Relaxed point defects in Fe3Co2 (R-3m)

Each is one defect in a periodic cell, named by the atoms that it adds and removes. Nearby atoms may have rearranged, and its site needn't be the most stable one. Unless it was free, the lattice is the bulk crystal's, which may come from another functional.

One Fe vacancy (Co24Fe35, net moment 142.5 μB), relaxed in r2SCAN:
59
Lattice="8.031 -2.3183 4.104 8.031 2.3183 -4.104 2.0077 5.7958 8.2079" pbc="T T T"
Fe 8.031 2.321 -4.058
Co 6.027 1.163 -0.841
Co 10.035 1.163 -0.84
Fe 4.032 0.013 -0.01
Fe 8.031 0.018 0
Fe 12.03 0.013 -0.01
Fe 6.029 3.463 0.005
Fe 10.033 3.464 0.006
Co 3.998 2.313 0.829
Co 8.031 2.315 0.791
Co 12.064 2.311 0.829
Fe 1.925 1.112 1.628
Fe 14.139 1.109 1.627
Fe 6.023 1.157 1.587
Fe 10.038 1.163 1.59
Fe 8.03 4.628 1.585
Fe 4.008 0.002 2.494
Fe 8.032 -0.003 2.498
Fe 12.053 0.006 2.497
Fe 6.019 3.477 2.496
Fe 10.042 3.482 2.501
Fe 14.06 3.462 2.495
Co 8.031 2.321 3.25
Co 6.026 -1.162 3.28
Co 10.035 -1.157 3.282
Co 4.011 2.314 3.274
Co 12.051 2.317 3.274
Co 16.063 2.303 3.266
Co 10.039 5.806 3.283
Fe 6.024 1.155 4.095
Fe 10.039 1.169 4.102
Fe 8.035 4.639 4.095
Fe 12.044 4.64 4.101
Co 8.031 0.023 4.924
Co 2.012 3.473 4.934
Co 6.025 3.476 4.922
Co 10.037 3.496 4.929
Co 14.05 3.473 4.927
Co 8.009 6.949 4.922
Co 12.068 6.949 4.923
Fe 4.022 2.315 5.705
Fe 8.034 2.333 5.703
Fe 12.039 2.32 5.706
Fe 6.015 5.794 5.698
Fe 14.065 5.79 5.694
Fe 10.038 5.907 5.732
Fe 10.034 1.145 6.6
Fe 4.017 4.639 6.603
Fe 8.043 4.646 6.599
Fe 12.033 4.648 6.599
Fe 16.062 4.633 6.599
Co 6.029 3.475 7.373
Co 10.039 3.48 7.38
Co 14.048 3.479 7.373
Fe 8.033 2.294 8.192
Fe 12.043 2.317 8.203
Co 8.034 4.63 9.033
Co 12.044 4.637 9.036
Fe 10.037 3.474 9.805

One Co vacancy (Co23Fe36, net moment 143.7 μB), relaxed in r2SCAN:
59
Lattice="8.031 -2.3183 4.104 8.031 2.3183 -4.104 2.0077 5.7958 8.2079" pbc="T T T"
Fe 8.03 2.315 -4.091
Fe 8.031 2.319 -1.495
Co 6.002 1.153 -0.848
Co 10.06 1.154 -0.846
Fe 4.016 0 0
Fe 12.047 0 0
Fe 8.03 0.058 0.018
Fe 6.072 3.447 0.018
Fe 9.991 3.449 0.019
Co 4.022 2.318 0.823
Co 12.04 2.317 0.821
Fe 2.004 1.158 1.612
Fe 6.09 1.198 1.563
Fe 9.97 1.2 1.562
Fe 14.058 1.154 1.61
Fe 8.031 4.556 1.565
Fe 4.029 0.008 2.495
Fe 8.031 -0.011 2.514
Fe 12.033 0.009 2.495
Fe 6.01 3.479 2.516
Fe 10.051 3.48 2.517
Fe 14.051 3.477 2.494
Co 6.024 -1.166 3.276
Co 10.039 -1.158 3.28
Co 4.008 2.314 3.276
Co 8.031 2.316 3.265
Co 12.054 2.313 3.276
Co 16.062 2.341 3.26
Co 10.038 5.797 3.28
Fe 6.024 1.158 4.088
Fe 10.038 1.161 4.09
Fe 8.031 4.63 4.088
Fe 12.053 4.636 4.104
Co 8.031 -0.009 4.935
Co 1.999 3.467 4.927
Co 6.017 3.478 4.935
Co 10.045 3.484 4.938
Co 14.063 3.465 4.926
Co 8.032 6.953 4.925
Co 12.046 6.957 4.928
Fe 4.012 2.317 5.701
Fe 8.031 2.319 5.683
Fe 12.05 2.317 5.702
Fe 6.018 5.799 5.704
Fe 10.039 5.809 5.716
Fe 14.06 5.794 5.705
Fe 10.042 1.165 6.601
Fe 4.014 4.637 6.603
Fe 8.032 4.632 6.597
Fe 12.047 4.634 6.604
Fe 16.062 4.624 6.596
Co 6.024 3.478 7.378
Co 10.037 3.487 7.383
Co 14.056 3.477 7.379
Fe 8.032 2.323 8.207
Fe 12.039 2.322 8.21
Co 8.039 4.647 9.03
Co 12.038 4.649 9.031
Fe 10.038 3.476 9.812
